Relaxed structures: I4/mmm K2MgH4(001) on F-43m InP(100)

2 cells of K2MgH4(001) on 2 of InP(100), with [110] along [001]; the film is strained by +4.4% and +4.4% in the plane and −1.8% along its normal. The learned potential PET-MAD placed the film on the substrate, for up to three pairs of terminations. DFT then relaxed up to 6 Å on each side of the interface, with the rest of the substrate held and the rest of the film rigid, and the same atoms of each slab alone.

The interface (24 H, 16 In, 12 K, 6 Mg and 16 P atoms), relaxed in r2SCAN+rVV10:
74
Lattice="4.162 4.162 0 -4.162 4.162 0 0 0 56" pbc="T T F"
In -0.001 0.005 7.574
P 0.001 2.387 7.781
P 0.001 5.946 7.779
In -2.08 6.242 9.334
In 2.078 6.242 9.335
P -2.088 4.161 10.822
P 2.088 4.16 10.822
In 0 0 12.286
In 0 4.162 12.286
P 0 2.081 13.757
P 0 6.243 13.757
In -2.081 2.081 15.229
In 2.081 2.081 15.229
P -2.081 4.162 16.7
P 2.081 4.162 16.7
In 0 0 18.172
In 0 4.162 18.172
P 0 2.081 19.643
P 0 6.243 19.643
In -2.081 2.081 21.115
In 2.081 2.081 21.115
P -2.081 4.162 22.586
P 2.081 4.162 22.586
In 0 0 24.058
In 0 4.162 24.058
P 0.001 2.086 25.527
P 0 6.237 25.526
In -2.08 6.239 26.999
In 2.08 6.238 26.999
P -2.357 4.158 28.55
P 2.358 4.158 28.55
In 0 4.148 29.158
H 0.002 4.128 31.161
K -2.08 6.214 31.337
K 2.087 6.213 31.339
H 0 8.279 31.518
H 0.003 2.114 33.334
H -2.011 4.127 33.347
H 2.016 4.127 33.349
H 0.003 6.138 33.34
Mg 0.003 8.286 33.33
Mg 0.002 4.127 33.439
K -2.081 6.205 35.211
K 2.084 6.207 35.211
H 0.003 8.289 35.275
H 0.001 4.122 35.378
K -0.003 4.119 38.035
H -2.085 6.202 37.965
H 2.077 6.202 37.965
K -0.003 8.281 38.035
H -0.002 2.037 39.93
H -2.081 4.12 39.928
H 2.081 4.12 39.928
Mg -2.083 6.2 39.929
H -0.002 6.199 39.93
Mg 2.079 6.2 39.929
K -0.002 4.119 41.822
K -0.002 8.281 41.822
H -2.085 6.202 41.894
H 2.077 6.202 41.894
H -0.004 4.12 44.541
H -0.004 8.283 44.541
K -2.089 6.198 44.63
K 2.073 6.198 44.63
H 0 2.038 46.486
H -2.089 4.122 46.487
Mg -0.004 4.118 46.501
H 2.073 4.122 46.487
H -0.001 6.2 46.486
Mg -0.004 8.28 46.501
K -2.086 6.196 48.377
K 2.076 6.196 48.377
H -0.008 4.115 48.452
H -0.008 8.277 48.452

The strained slab of I4/mmm K2MgH4(001) alone (24 H, 12 K and 6 Mg atoms), relaxed in r2SCAN+rVV10:
42
Lattice="4.162 4.162 0 -4.162 4.162 0 0 0 30.24" pbc="T T F"
H -0.01 4.112 6.596
H -0.011 8.274 6.596
K -2.087 6.195 6.673
K 2.075 6.195 6.673
Mg -0.005 4.116 8.549
Mg -0.005 8.278 8.549
H -0.006 2.036 8.563
H -2.089 4.118 8.563
H 2.073 4.118 8.563
H -0.006 6.198 8.563
K -2.088 6.198 10.42
K 2.074 6.197 10.42
H -0.007 4.117 10.509
H -0.007 8.279 10.509
K -0.005 4.116 13.227
H -2.087 6.199 13.157
H 2.075 6.199 13.157
K -0.005 8.278 13.227
H -0.004 2.034 15.122
H -2.083 4.117 15.12
H 2.079 4.117 15.12
Mg -2.085 6.196 15.121
H -0.004 6.196 15.122
Mg 2.077 6.196 15.121
K -0.005 4.116 17.014
K -0.005 8.278 17.014
H -2.087 6.199 17.086
H 2.075 6.199 17.086
H -0.006 4.117 19.733
H -0.006 8.279 19.733
K -2.092 6.195 19.822
K 2.071 6.195 19.822
H -0.003 2.035 21.678
H -2.091 4.119 21.679
Mg -0.006 4.115 21.694
H 2.071 4.119 21.679
H -0.003 6.197 21.678
Mg -0.006 8.277 21.694
H -0.01 4.112 23.645
K -2.088 6.192 23.569
K 2.074 6.192 23.569
H -0.011 8.274 23.645

The interface (24 H, 16 In, 12 K, 6 Mg and 16 P atoms), relaxed in r2SCAN+rVV10:
74
Lattice="4.162 4.162 0 -4.162 4.162 0 0 0 56" pbc="T T F"
P 0.004 6.188 6.7
In -1.606 6.25 8.522
In 1.603 6.253 8.532
P -2.086 4.17 9.934
P 2.081 4.167 9.93
In -0.003 0.025 11.429
In -0.002 4.137 11.425
P 0 2.081 12.893
P 0 6.243 12.893
In -2.081 2.081 14.365
In 2.081 2.081 14.365
P -2.081 4.162 15.836
P 2.081 4.162 15.836
In 0 0 17.308
In 0 4.162 17.308
P 0 2.081 18.779
P 0 6.243 18.779
In -2.081 2.081 20.251
In 2.081 2.081 20.251
P -2.081 4.162 21.722
P 2.081 4.162 21.722
In 0 0 23.194
In 0 4.162 23.194
P 0 2.081 24.665
P 0 6.243 24.665
In -2.084 2.105 26.136
In 2.084 2.109 26.135
P -2.199 4.196 27.628
P 2.167 4.191 27.636
In -0.023 3.819 28.78
In -0.013 7.731 29.3
H 1.458 2.046 30.565
P 0.027 2.069 30.632
K -2.087 4.103 32.177
K 2.07 4.194 32.158
H -0.016 6.14 32.395
H -0.018 0.054 34.187
H -2.011 2.055 34.212
H 1.98 2.053 34.215
Mg -0.032 6.201 34.201
H -0.02 4.048 34.254
Mg -0.013 2.058 34.376
K -2.108 4.126 36.096
K 2.066 4.134 36.093
H -0.021 6.226 36.144
H -0.017 2.029 36.29
K -0.028 2.047 38.927
H -2.11 4.13 38.857
H 2.052 4.13 38.857
K -0.028 6.209 38.927
Mg -2.108 4.128 40.822
H -0.027 4.127 40.822
Mg 2.054 4.128 40.822
H -2.106 6.21 40.821
H 2.056 6.21 40.821
H -0.027 8.289 40.822
K -0.027 2.047 42.715
K -0.027 6.209 42.715
H -2.11 4.13 42.786
H 2.052 4.13 42.786
H -0.029 2.048 45.433
H -0.029 6.21 45.433
K -2.114 4.126 45.523
K 2.048 4.126 45.523
Mg -0.029 2.046 47.394
H 2.048 2.05 47.379
H -0.025 4.128 47.378
Mg -0.029 6.208 47.394
H 2.048 6.212 47.379
H -0.025 8.29 47.378
H -0.033 2.043 49.345
K -2.111 4.123 49.27
K 2.051 4.123 49.27
H -0.033 6.205 49.345
